Relaxed structures from a DFT study of these cases:
- a Si dangling bond (backed by two Ge and one O) with Al in place of the Si near the interface of HfO2/SiO2 on Si0.75Ge0.25(001) strained to Si
- a Si dangling bond (backed by two Ge and one O) near the interface of HfO2/SiO2 on Si0.75Ge0.25(001) strained to Si

They can include metastable forms and reference structures, such as a clean host or a free molecule. Learned potentials proposed many of the starting structures, and made any amorphous part.

A periodic cell (AlGe22H3Hf33O130Si99, charge -2), relaxed in r2SCAN:
288
Lattice="10.8885 0 0 0 10.8885 0 1.0626 -0.3853 38.1647" pbc="T T T"
O 2.813 2.827 0.053
O 8.338 8.124 0.098
Si 4.045 3.893 0.229
Si 9.487 9.275 0.21
Si 1.555 1.833 0.343
Si 1.965 7.037 0.272
Si 7.246 6.966 0.416
Si 7.487 1.805 0.513
Si 9.12 3.575 0.504
Al 3.953 9.321 0.541
Si 0.243 8.138 1.51
Si 8.523 0.057 1.641
Ge 2.769 0.197 1.57
Si 5.663 2.793 1.618
Si 3.074 5.532 1.642
Ge 5.683 8.154 1.672
Ge 10.934 2.805 1.791
Ge 8.315 5.391 1.759
Si 4.288 1.419 2.974
Ge 1.57 4.238 3.022
Si 9.813 6.805 2.987
Si 1.522 9.541 2.968
Ge 7.055 9.627 3.014
Si 4.353 6.81 3.125
Si 9.774 1.3 3.184
Si 6.909 4.099 3.151
Si 5.612 0.06 4.377
Si 8.35 2.719 4.425
Ge 2.938 2.766 4.394
Si 2.929 8.223 4.359
Ge 8.425 8.169 4.386
Si 0.265 -0.038 4.475
Si 0.208 5.53 4.452
Si 5.65 5.478 4.532
Si 1.589 1.376 5.816
Si 6.976 1.383 5.761
Si 4.266 4.126 5.819
Si 9.736 4.108 5.785
Si 7.042 6.837 5.84
Si 1.579 6.881 5.76
Si 9.762 9.534 5.801
Si 4.289 9.567 5.775
Ge 8.36 0.017 7.137
Si 2.973 0.057 7.167
Si 0.205 2.743 7.156
Ge 5.615 2.727 7.156
Ge 2.91 5.507 7.17
Si 8.416 5.483 7.172
Si 5.656 8.207 7.163
Ge 11.085 8.163 7.185
Si 9.741 1.38 8.528
Si 1.541 4.119 8.544
Ge 7.004 4.134 8.548
Si 4.298 1.378 8.595
Si 4.324 6.835 8.552
Si 9.732 6.806 8.6
Si 7.009 9.547 8.56
Ge 1.583 9.584 8.557
Si 5.693 0.034 9.926
Si 11.036 0.018 9.904
Ge 8.365 2.705 9.946
Si 2.954 2.808 9.889
Si 5.634 5.484 9.939
Si 11.096 5.455 9.941
Si 8.369 8.196 9.93
Ge 2.975 8.183 9.96
Si 1.556 1.41 11.123
Si 9.707 4.122 11.281
Si 1.563 6.81 11.324
Si 6.992 6.841 11.279
Si 4.385 9.568 11.291
Si 9.698 9.558 11.344
Si 7.005 1.344 11.392
Si 4.315 4.125 11.352
Ge 2.962 0.117 12.491
Ge 11.058 2.665 12.534
Si 5.662 2.737 12.745
Si 2.981 5.541 12.693
Ge 8.338 5.482 12.675
Ge 5.688 8.194 12.741
Si 11.095 8.188 12.665
Si 8.343 -0.018 12.786
Ge 1.567 4.076 13.876
Si 1.647 9.604 13.861
Si 4.289 1.337 14.063
Si 9.773 1.322 14.057
Si 6.987 4.109 14.144
Si 9.747 6.851 14.065
Si 4.239 6.917 14.18
Ge 7.042 9.528 14.342
Si 2.643 2.502 15.216
Si 10.918 5.213 15.216
Si 0.549 0.18 15.286
Si 8.713 2.976 15.302
Si 3.26 8.778 15.335
Si 5.844 5.759 15.432
Si 5.053 10.421 15.378
Si 8.257 7.832 15.61
O 1.571 1.379 15.742
O 9.819 4.104 15.802
O 7.064 6.752 15.889
H 0.792 5.824 16.327
O 8.166 2.204 16.644
O 3.07 3.293 16.576
O 11.189 10.252 16.702
H 5.294 -0.037 16.788
O 2.476 8.653 16.815
O 5.129 5.394 16.86
O 8.903 8.065 17.116
Si 1.277 9.365 17.667
Si 7.859 2.703 18.148
Si 2.596 3.368 18.115
O 6.468 3.531 18.072
O 1.069 3.959 18.236
O 10.042 5.9 18.165
Si 5.313 4.644 18.267
Si 9.792 7.491 18.35
O 11.222 8.249 18.373
O 9.224 3.455 18.65
O 2.691 1.896 18.753
O 3.823 4.218 18.787
Si 10.503 4.475 18.803
O 1.96 10.26 18.837
O 7.464 1.474 19.1
O 5.941 5.57 19.445
Si 2.073 0.747 19.689
O 9.008 7.725 19.784
O 0.57 1.269 20.055
O 6.67 10.049 20.121
Si 7.538 0.522 20.391
O 10.721 4.713 20.379
O 9.136 0.231 20.576
O 2.929 0.562 21.042
Si 6.378 5.171 20.956
Si 10.385 1.015 21.208
O 7.821 4.51 21.228
Si 9.192 7.97 21.379
Hf 5.991 8.78 21.454
O 5.274 4.14 21.588
O 6.375 6.638 21.668
O 10.362 8.93 21.745
O 7.089 1.186 21.785
O 3.242 5.734 21.832
O 10.018 2.397 22.05
Hf 9.708 4.444 21.985
O 4.136 8.207 22.012
O 9.314 6.559 22.233
O 7.85 8.549 22.201
O 2.842 3.124 22.325
O 1.54 7.675 22.308
Si 3.883 4.342 22.356
O 11.023 0.259 22.495
Si 3.007 7.169 22.524
O 5.414 10.239 22.718
Hf 3.149 1.024 22.965
O 11.277 4.792 23.302
Hf 0.687 9.217 23.281
O 2.577 9.935 23.433
Hf 7.569 6.622 23.488
Hf 6.595 0.827 23.68
O 4.934 1.944 23.704
O 1.565 1.796 23.889
O 3.839 4.569 24.017
O 6.452 4.995 23.978
Hf 10.42 1.522 24.114
O 8.842 4.852 24.107
O 8.399 1.976 24.153
O 3.339 7.192 24.198
O 5.87 7.602 24.19
Hf 1.836 3.802 24.335
Hf 4.428 9.19 24.282
O 11.448 7.814 24.814
Hf 10.417 6.016 24.886
O 8.717 7.444 24.937
O 10.627 10.585 24.894
Hf 5.025 5.917 25.143
O 6.196 10.133 25.051
O 3.7 0.329 25.185
Hf 7.476 3.588 25.166
O 10.976 3.06 25.414
O 1.366 5.47 25.618
O 6.567 1.663 25.692
Hf 4.506 2.194 25.826
O 2.679 3.01 26.08
O 5.57 4.013 26.106
Hf 2.137 7.309 26.17
O 3.699 8.755 26.184
O 6.681 6.275 26.475
O 3.741 6.017 26.666
O 8.574 9.771 26.677
O 9.779 5.991 26.762
Hf 6.758 -0.248 26.917
Hf 8.278 7.596 26.932
Hf 10.493 10.405 26.946
O 1.434 0.766 27.015
O 1.26 9.111 27.023
Hf 3.015 10.473 27.045
O 7.981 3.753 27.056
O 9.906 1.443 27.191
Hf 0.918 2.704 27.31
O 4.704 0.886 27.494
O 6.498 8.791 27.72
Hf 6.489 4.913 28.039
O 1.919 6.893 28.226
O 9.957 7.95 28.165
O 7.256 1.127 28.349
O 10.368 3.907 28.357
Hf 8.854 2.488 28.525
O 2.208 3.79 28.484
O 4.866 3.711 28.649
Hf 3.37 5.459 28.65
O 8.006 6.169 28.698
Hf 9.937 5.851 28.891
O 5.206 6.396 29.002
O 2.745 9.714 29.021
O 10.598 10.328 29.035
Hf 0.817 8.507 29.128
Hf 5.569 1.882 29.319
O 0.902 1.859 29.512
O 7.274 3.466 29.547
Hf 5.751 8.324 29.541
O 5.39 10.474 29.803
O 3.706 1.497 30.033
Hf 2.34 2.962 30.349
O 11.039 6.935 30.266
O 9.253 1.874 30.426
O 2.879 5.114 30.538
O 7.362 8.2 30.532
Hf 10.877 0.484 30.739
Hf 3.588 10.353 30.666
O 9.511 4.654 30.888
O 4.383 8.464 31.047
O 0.897 9.354 31.045
O 5.828 2.502 31.38
Hf 7.899 3.233 31.537
O 1.932 0.844 31.756
O 1.03 3.676 31.802
Si 10.549 4.489 32.105
Si 7.688 8.399 32.099
O 3.481 3.37 32.221
O 7.059 4.924 32.23
Hf 11.14 7.86 32.295
O 9.858 0.093 32.436
O 2.365 7.202 32.412
O 9.148 7.837 32.365
O 7.44 9.946 32.477
Hf 2.483 5.171 32.604
Si 4.816 2.594 32.66
O 7.778 1.7 32.781
O 11.207 5.802 32.767
O 6.479 7.585 32.917
O 3.195 9.827 32.864
O 4.247 1.108 33.029
Si 8.385 0.245 33.081
Si 2.734 0.468 33.144
O 4.706 5.932 33.088
Hf 4.025 7.936 33.115
O 9.732 3.573 33.207
Si 6.355 5.929 33.246
O 5.425 3.312 33.994
O 11.173 8.716 34.084
O 1.912 0.78 34.462
O 2.41 5.165 34.562
O 8.242 0.064 34.705
O 7.163 5.834 34.662
Si 9.957 3.43 34.87
O 3.392 7.566 34.967
O 11.486 2.882 35.194
O 8.766 2.503 35.414
O 9.619 4.912 35.4
O 9.235 7.467 35.39
O 3.471 2.543 35.466
Si 5.097 2.799 35.529
Si 10.739 8.132 35.521
Si 1.937 1.967 35.582
Si 8.47 6.055 35.619
Si 2.408 6.406 35.598
Si 7.784 1.237 35.722
O 6.169 1.556 35.657
O 11.792 6.954 35.857
O 5.444 3.794 36.772
O 10.817 9.204 36.767
O 1.833 1.294 37.047
O 2.783 5.797 37.06
O 7.872 5.969 37.123
O 8.094 0.768 37.224
H 10.679 3.622 37.346
O 3.938 7.892 37.917

A periodic cell (AlGe22H3Hf33O130Si99), relaxed in r2SCAN:
288
Lattice="10.8885 0 0 0 10.8885 0 1.0626 -0.3853 38.1647" pbc="T T T"
O 2.815 2.822 0.067
O 8.335 8.127 0.111
Si 4.047 3.888 0.219
Si 9.489 9.273 0.198
Si 1.552 1.832 0.334
Si 1.963 7.03 0.26
Si 7.246 6.963 0.404
Si 7.49 1.803 0.494
Si 9.122 3.581 0.487
Al 3.949 9.323 0.52
Si 0.243 8.134 1.502
Si 8.524 0.057 1.633
Ge 2.768 0.195 1.562
Si 5.668 2.789 1.61
Si 3.074 5.529 1.635
Ge 8.318 5.392 1.749
Ge 5.678 8.152 1.657
Ge 10.931 2.807 1.781
Si 4.289 1.415 2.965
Ge 1.569 4.235 3.009
Si 9.812 6.805 2.98
Si 1.523 9.539 2.958
Ge 7.05 9.625 2.994
Si 6.916 4.099 3.139
Si 4.352 6.81 3.113
Si 9.772 1.304 3.174
Si 5.617 0.055 4.373
Si 8.349 2.721 4.431
Ge 2.936 2.767 4.386
Si 0.211 5.526 4.447
Si 2.927 8.22 4.36
Ge 8.418 8.174 4.377
Si 0.264 -0.036 4.473
Si 5.654 5.476 4.528
Si 1.59 1.381 5.81
Si 6.976 1.382 5.76
Si 4.261 4.127 5.812
Si 9.738 4.109 5.783
Si 7.043 6.842 5.834
Si 1.577 6.878 5.758
Si 9.753 9.537 5.794
Si 4.29 9.564 5.771
Ge 8.358 0.019 7.146
Si 2.97 0.056 7.172
Si 0.209 2.745 7.166
Ge 5.615 2.73 7.158
Ge 2.908 5.508 7.176
Si 8.413 5.484 7.178
Si 5.658 8.208 7.173
Ge 11.082 8.165 7.183
Si 9.738 1.385 8.537
Si 4.295 1.382 8.596
Si 1.545 4.12 8.553
Ge 7.004 4.133 8.551
Si 4.319 6.839 8.56
Si 9.729 6.811 8.605
Si 7.011 9.548 8.569
Ge 1.578 9.583 8.556
Si 5.692 0.039 9.943
Si 11.038 0.015 9.92
Si 2.949 2.806 9.908
Si 8.363 8.194 9.95
Ge 8.36 2.712 9.961
Si 5.634 5.481 9.954
Si 11.096 5.458 9.958
Ge 2.965 8.19 9.972
Si 1.553 1.41 11.143
Si 9.703 4.125 11.296
Si 1.561 6.816 11.337
Si 6.987 6.841 11.298
Si 4.375 9.575 11.302
Si 7.001 1.354 11.406
Si 4.309 4.124 11.366
Si 9.696 9.554 11.361
Ge 2.957 0.119 12.52
Ge 11.056 2.669 12.558
Si 2.975 5.542 12.714
Ge 8.333 5.485 12.706
Si 11.094 8.188 12.692
Si 8.335 -0.016 12.809
Si 5.659 2.74 12.772
Ge 5.683 8.2 12.76
Ge 1.562 4.081 13.899
Si 1.644 9.604 13.884
Si 4.286 1.339 14.09
Si 9.767 1.326 14.077
Si 9.742 6.856 14.092
Si 6.983 4.109 14.172
Si 4.235 6.918 14.196
Ge 7.032 9.532 14.363
Si 2.637 2.507 15.244
Si 10.916 5.218 15.248
Si 0.542 0.18 15.31
Si 8.708 2.974 15.334
Si 3.254 8.774 15.364
Si 5.05 10.424 15.415
Si 5.835 5.762 15.459
Si 8.248 7.838 15.638
O 1.566 1.378 15.756
O 9.814 4.106 15.815
O 7.058 6.755 15.901
H 0.796 5.827 16.355
O 3.063 3.306 16.592
O 8.169 2.196 16.669
O 11.18 10.245 16.715
H 5.287 -0.032 16.823
O 2.465 8.646 16.831
O 5.108 5.41 16.878
O 8.893 8.077 17.135
Si 1.266 9.36 17.687
Si 2.587 3.379 18.135
O 6.464 3.547 18.057
Si 7.85 2.714 18.169
O 1.061 3.97 18.243
O 10.026 5.905 18.17
Si 5.306 4.652 18.283
Si 9.78 7.495 18.372
O 11.212 8.248 18.391
O 9.218 3.464 18.664
O 2.679 1.901 18.758
O 3.819 4.222 18.805
Si 10.495 4.485 18.817
O 1.955 10.263 18.841
O 7.442 1.496 19.126
O 5.943 5.577 19.453
Si 2.058 0.752 19.69
O 8.994 7.733 19.8
O 11.443 1.271 20.052
O 6.655 10.066 20.143
Si 7.52 0.541 20.415
O 10.721 4.729 20.389
O 9.116 0.249 20.603
O 2.917 0.56 21.04
Si 6.377 5.182 20.966
Si 10.379 1.024 21.217
O 7.821 4.524 21.238
Si 9.185 7.984 21.394
Hf 5.987 8.793 21.473
O 5.273 4.149 21.592
O 6.373 6.653 21.673
O 7.062 1.206 21.806
O 3.239 5.747 21.821
O 10.354 8.947 21.753
Hf 9.705 4.455 21.992
O 4.137 8.22 22.042
O 10.018 2.408 22.062
O 9.311 6.572 22.246
O 7.844 8.564 22.22
O 2.841 3.129 22.324
Si 3.877 4.354 22.348
O 1.537 7.687 22.311
O 11.035 0.272 22.497
Si 3.001 7.174 22.529
O 5.379 10.268 22.737
Hf 3.137 1.022 22.949
O 11.281 4.804 23.307
Hf 0.682 9.224 23.288
Hf 7.569 6.626 23.495
O 2.574 9.943 23.451
Hf 6.567 0.839 23.695
O 4.891 1.946 23.745
O 1.579 1.802 23.894
O 3.828 4.589 24.006
O 6.458 4.996 23.977
Hf 10.423 1.527 24.118
O 8.848 4.852 24.111
O 8.396 1.969 24.166
O 3.334 7.195 24.205
O 5.867 7.604 24.202
Hf 1.835 3.816 24.332
Hf 4.426 9.182 24.287
O 11.45 7.816 24.821
Hf 10.417 6.02 24.893
O 8.718 7.44 24.949
O 10.623 10.589 24.893
Hf 5.027 5.91 25.141
O 6.208 10.134 25.05
O 3.704 0.323 25.219
Hf 7.49 3.594 25.171
O 10.986 3.06 25.416
O 1.367 5.466 25.627
O 6.569 1.657 25.706
Hf 4.53 2.184 25.882
O 2.705 2.997 26.056
O 5.575 3.998 26.087
Hf 2.143 7.303 26.168
O 3.703 8.758 26.19
O 6.687 6.256 26.481
O 3.746 6.008 26.665
O 8.589 9.754 26.682
O 9.775 5.978 26.767
Hf 6.805 -0.262 26.916
Hf 8.284 7.571 26.943
Hf 10.508 10.404 26.948
O 1.442 0.759 27.007
O 1.267 9.104 27.028
O 7.983 3.74 27.064
Hf 3.006 10.458 27.065
O 9.91 1.436 27.191
Hf 0.923 2.698 27.312
O 4.679 0.871 27.512
O 6.48 8.799 27.716
Hf 6.495 4.898 28.048
O 1.931 6.886 28.229
O 9.959 7.928 28.178
O 7.253 1.114 28.351
O 10.376 3.895 28.359
Hf 8.863 2.478 28.536
O 2.226 3.77 28.474
O 4.89 3.647 28.606
Hf 3.364 5.452 28.646
O 8.007 6.156 28.706
Hf 9.939 5.836 28.907
O 5.208 6.368 29.004
O 2.756 9.703 29.027
O 10.604 10.316 29.032
Hf 0.818 8.494 29.135
Hf 5.583 1.861 29.36
O 0.908 1.846 29.505
Hf 5.748 8.309 29.547
O 7.283 3.451 29.56
O 5.395 10.464 29.82
O 3.714 1.486 30.053
O 11.052 6.918 30.27
O 9.261 1.862 30.432
Hf 2.342 2.947 30.353
O 2.892 5.09 30.532
O 7.363 8.187 30.527
Hf 10.883 0.47 30.743
Hf 3.592 10.342 30.681
O 9.517 4.649 30.885
O 4.384 8.448 31.047
O 0.9 9.342 31.044
O 5.833 2.488 31.393
Hf 7.91 3.224 31.552
O 1.931 0.833 31.761
O 1.034 3.669 31.799
Si 10.555 4.484 32.103
Si 7.69 8.385 32.096
O 3.481 3.356 32.226
O 7.061 4.911 32.233
Hf 11.142 7.848 32.297
O 9.862 0.075 32.435
O 2.369 7.19 32.411
O 9.15 7.822 32.361
O 7.443 9.932 32.473
Hf 2.489 5.161 32.604
Si 4.814 2.581 32.668
O 7.784 1.685 32.786
O 11.21 5.792 32.772
O 6.478 7.572 32.911
O 3.195 9.815 32.865
O 4.247 1.095 33.038
Si 8.389 0.227 33.079
Si 2.732 0.455 33.149
O 4.705 5.919 33.089
Hf 4.028 7.923 33.118
O 9.73 3.564 33.199
Si 6.354 5.918 33.245
O 5.426 3.302 33.998
O 11.181 8.704 34.085
O 1.912 0.766 34.469
O 2.405 5.15 34.563
O 8.242 0.048 34.705
O 7.161 5.827 34.663
Si 9.955 3.42 34.861
O 3.393 7.552 34.971
O 11.483 2.874 35.192
O 8.766 2.494 35.412
O 9.62 4.902 35.395
O 9.238 7.459 35.395
O 3.471 2.534 35.475
Si 5.097 2.788 35.527
Si 10.743 8.121 35.517
Si 1.935 1.961 35.577
Si 8.473 6.046 35.61
Si 2.407 6.394 35.594
Si 7.784 1.227 35.711
O 6.169 1.546 35.663
O 11.795 6.947 35.871
O 5.445 3.786 36.772
O 10.817 9.2 36.763
O 1.827 1.294 37.049
O 2.785 5.782 37.059
O 7.878 5.958 37.12
O 8.097 0.759 37.218
H 10.692 3.628 37.335
O 3.932 7.889 37.915

A periodic cell (AlGe22H3Hf33O130Si99, charge +2), relaxed in r2SCAN:
288
Lattice="10.8885 0 0 0 10.8885 0 1.0626 -0.3853 38.1647" pbc="T T T"
O 2.823 2.827 0.107
O 8.349 8.134 0.15
Si 4.054 3.898 0.186
Si 1.974 7.031 0.221
Si 9.501 9.281 0.163
Si 1.556 1.838 0.301
Si 7.262 6.961 0.368
Si 7.496 1.806 0.454
Si 9.141 3.586 0.45
Al 3.983 9.341 0.478
Si 0.261 8.146 1.482
Si 8.533 0.068 1.617
Ge 2.773 0.197 1.569
Si 5.684 2.802 1.593
Si 3.078 5.535 1.623
Ge 8.337 5.386 1.749
Ge 5.699 8.152 1.662
Ge 10.935 2.814 1.787
Si 4.301 1.428 2.936
Si 9.826 6.818 2.945
Si 1.523 9.545 2.947
Ge 1.577 4.245 2.984
Ge 7.061 9.639 2.972
Si 6.919 4.107 3.127
Si 4.348 6.822 3.095
Si 9.767 1.314 3.165
Si 5.622 0.067 4.376
Si 8.348 2.732 4.434
Ge 2.942 2.776 4.389
Si 0.205 5.528 4.446
Si 2.926 8.23 4.359
Ge 8.432 8.178 4.377
Si 0.267 -0.022 4.468
Si 5.659 5.489 4.518
Si 1.581 6.878 5.743
Si 1.594 1.388 5.801
Si 6.983 1.386 5.755
Si 4.274 4.136 5.799
Si 9.739 4.113 5.777
Si 7.048 6.848 5.82
Si 9.764 9.544 5.782
Si 4.294 9.572 5.76
Ge 8.363 0.02 7.155
Si 2.974 0.062 7.173
Ge 5.623 2.737 7.168
Si 0.215 2.753 7.17
Ge 2.911 5.508 7.182
Si 8.415 5.489 7.181
Ge 0.199 8.167 7.189
Si 5.665 8.217 7.171
Si 9.742 1.391 8.53
Si 4.327 6.844 8.548
Ge 1.583 9.588 8.549
Si 4.297 1.388 8.592
Si 1.548 4.123 8.555
Ge 7.01 4.14 8.55
Si 9.73 6.817 8.6
Si 7.013 9.55 8.569
Si 5.695 0.045 9.948
Si 11.041 0.019 9.931
Si 2.952 2.81 9.917
Ge 8.364 2.714 9.979
Si 5.638 5.488 9.968
Si 11.099 5.465 9.963
Ge 2.97 8.193 9.98
Si 8.367 8.198 9.957
Si 1.559 1.411 11.142
Si 9.708 4.132 11.296
Si 1.564 6.821 11.336
Si 6.994 6.845 11.301
Si 4.383 9.574 11.298
Si 7.001 1.355 11.412
Si 4.312 4.127 11.371
Si 9.697 9.557 11.364
Ge 2.958 0.118 12.54
Ge 11.062 2.67 12.579
Si 2.976 5.546 12.722
Ge 8.334 5.483 12.731
Si 11.095 8.189 12.7
Si 8.335 -0.016 12.819
Si 5.662 2.745 12.786
Ge 5.69 8.204 12.78
Ge 1.561 4.093 13.903
Si 1.644 9.6 13.887
Si 4.288 1.343 14.097
Si 9.767 1.324 14.077
Si 9.747 6.858 14.098
Si 6.982 4.109 14.185
Si 4.231 6.925 14.197
Ge 7.034 9.538 14.373
Si 0.54 0.175 15.328
Si 2.632 2.517 15.262
Si 10.923 5.223 15.275
Si 8.709 2.966 15.358
Si 3.249 8.778 15.383
Si 5.055 10.436 15.434
Si 5.827 5.765 15.482
O 1.559 1.382 15.736
Si 8.255 7.839 15.66
O 9.819 4.103 15.797
O 7.06 6.758 15.876
H 0.811 5.834 16.369
O 3.053 3.321 16.592
O 8.172 2.178 16.672
O 11.182 10.231 16.711
H 5.307 -0.021 16.837
O 2.458 8.64 16.83
O 5.09 5.43 16.883
O 8.899 8.079 17.137
Si 1.264 9.354 17.71
O 6.463 3.561 17.992
O 10.022 5.9 18.142
Si 7.838 2.716 18.177
Si 2.579 3.382 18.15
O 1.053 3.974 18.23
Si 5.306 4.653 18.29
Si 9.778 7.484 18.39
O 11.211 8.236 18.387
O 9.212 3.466 18.642
O 2.674 1.894 18.735
O 3.819 4.22 18.801
Si 10.488 4.486 18.825
O 1.961 10.267 18.834
O 7.401 1.512 19.127
O 5.957 5.57 19.444
Si 2.06 0.757 19.699
O 8.983 7.721 19.796
O 11.445 1.273 20.041
O 6.65 10.064 20.128
Si 7.512 0.538 20.41
O 10.715 4.742 20.384
O 9.115 0.264 20.554
O 2.928 0.562 21.033
Si 6.383 5.185 20.969
Si 10.37 1.028 21.204
O 7.825 4.518 21.219
Si 9.182 7.987 21.395
Hf 5.983 8.801 21.476
O 5.273 4.152 21.579
O 6.382 6.66 21.661
O 10.362 8.948 21.716
O 7.071 1.196 21.805
O 3.238 5.745 21.807
O 10.013 2.413 22.043
Hf 9.7 4.456 22.001
O 4.134 8.218 22.018
O 9.307 6.576 22.24
O 7.847 8.577 22.216
O 2.846 3.126 22.311
Si 3.877 4.355 22.34
O 1.536 7.686 22.293
O 11.013 0.269 22.483
Si 2.999 7.173 22.514
O 5.367 10.277 22.731
Hf 3.143 1.023 22.953
O 11.282 4.808 23.295
Hf 0.68 9.222 23.27
O 2.567 9.943 23.437
Hf 7.567 6.636 23.496
Hf 6.566 0.838 23.697
O 4.894 1.954 23.742
O 1.574 1.802 23.877
O 3.826 4.591 23.996
O 6.458 5.002 23.964
Hf 10.419 1.526 24.108
O 8.847 4.853 24.097
O 8.394 1.974 24.155
O 3.332 7.198 24.19
O 5.863 7.611 24.187
Hf 1.834 3.817 24.32
Hf 4.419 9.184 24.28
O 11.45 7.814 24.804
Hf 10.418 6.02 24.886
O 8.721 7.444 24.942
O 10.622 10.588 24.881
O 6.203 10.134 25.043
Hf 5.023 5.913 25.128
O 3.699 0.328 25.203
Hf 7.488 3.596 25.161
O 10.983 3.064 25.402
O 1.366 5.466 25.617
O 6.569 1.658 25.703
Hf 4.529 2.191 25.877
O 2.701 2.997 26.044
O 5.573 4.002 26.075
Hf 2.139 7.305 26.154
O 3.699 8.76 26.179
O 6.686 6.256 26.467
O 3.744 6.011 26.654
O 8.586 9.754 26.672
O 9.772 5.974 26.758
Hf 6.802 -0.266 26.909
Hf 8.28 7.572 26.934
Hf 10.504 10.406 26.932
O 1.437 0.762 26.998
O 1.261 9.104 27.014
Hf 3.001 10.462 27.049
O 7.979 3.739 27.056
O 9.906 1.439 27.175
Hf 0.917 2.701 27.294
O 4.672 0.872 27.503
O 6.483 8.791 27.707
Hf 6.49 4.899 28.034
O 1.92 6.882 28.216
O 9.955 7.924 28.169
O 7.249 1.109 28.344
O 10.372 3.892 28.353
Hf 8.857 2.476 28.52
O 2.222 3.767 28.465
O 4.884 3.64 28.591
Hf 3.356 5.452 28.627
O 8.003 6.152 28.697
Hf 9.935 5.835 28.89
O 5.201 6.364 28.995
O 2.75 9.696 29.009
O 10.599 10.315 29.02
Hf 0.815 8.494 29.116
Hf 5.577 1.858 29.34
O 0.903 1.843 29.503
O 7.274 3.446 29.549
Hf 5.75 8.302 29.532
O 5.384 10.449 29.801
O 3.713 1.479 30.053
Hf 2.34 2.942 30.337
O 11.044 6.921 30.266
O 9.25 1.858 30.425
O 2.887 5.092 30.522
O 7.364 8.185 30.519
Hf 10.877 0.469 30.726
Hf 3.583 10.332 30.659
O 9.509 4.641 30.883
O 4.382 8.439 31.041
O 0.907 9.342 31.03
O 5.836 2.474 31.386
Hf 7.905 3.216 31.529
O 1.929 0.832 31.759
O 1.035 3.669 31.791
Si 10.555 4.482 32.09
Si 7.687 8.39 32.086
O 3.481 3.358 32.217
O 7.063 4.904 32.23
Hf 11.137 7.843 32.26
O 9.862 0.071 32.43
O 2.365 7.19 32.406
O 9.146 7.831 32.371
O 7.433 9.937 32.466
Si 4.812 2.579 32.65
Hf 2.486 5.162 32.576
O 7.789 1.695 32.803
O 11.205 5.791 32.766
O 6.477 7.573 32.905
O 3.203 9.816 32.863
Si 8.388 0.228 33.062
Si 2.735 0.453 33.138
O 4.244 1.107 33.064
O 4.704 5.917 33.085
Hf 4.031 7.925 33.089
O 9.741 3.561 33.2
Si 6.352 5.92 33.225
O 5.425 3.306 33.986
O 11.198 8.694 34.072
O 1.916 0.766 34.467
O 2.394 5.142 34.553
O 8.247 0.042 34.698
O 7.162 5.828 34.654
Si 9.959 3.419 34.845
O 3.399 7.555 34.969
O 11.484 2.877 35.211
O 8.781 2.494 35.435
O 9.624 4.896 35.406
O 9.247 7.458 35.41
O 3.474 2.536 35.504
Si 5.099 2.789 35.499
Si 10.757 8.114 35.489
Si 1.937 1.966 35.553
Si 8.478 6.043 35.578
Si 2.411 6.395 35.56
Si 7.788 1.227 35.683
O 6.174 1.556 35.674
O 11.807 6.955 35.9
O 10.814 9.206 36.746
O 5.443 3.791 36.759
O 1.823 1.302 37.045
O 2.801 5.78 37.04
O 7.884 5.959 37.107
O 8.089 0.75 37.206
H 10.741 3.675 37.329
O 3.96 7.892 37.925
